Relaxed point defects in GaSi7Ni4 (P-43m)

Each is one defect in a periodic cell, named by the atoms that it adds and removes. Nearby atoms may have rearranged, and its site needn't be the most stable one. Unless it was free, the lattice is the bulk crystal's, which may come from another functional.

One interstitial H atom (GaHNi4Si7), relaxed in r2SCAN with the lattice free:
13
Lattice="5.5943 -0.0033 0.0046 -0.0033 5.5952 0.0045 0.0044 0.0047 5.1936" pbc="T T T"
H 1.564 4.432 0.179
Ni 1.502 1.439 1.301
Ni 4.239 4.13 1.296
Si 0.071 2.784 2.569
Si 2.866 2.788 2.58
Si 2.84 5.55 2.572
Si 0.091 5.557 2.569
Ni 4.239 1.368 3.771
Ni 1.485 4.129 3.908
Si 2.934 0.046 5.194
Ga 5.592 0.048 5.191
Si 0.013 2.722 5.155
Si 2.938 2.704 5.157
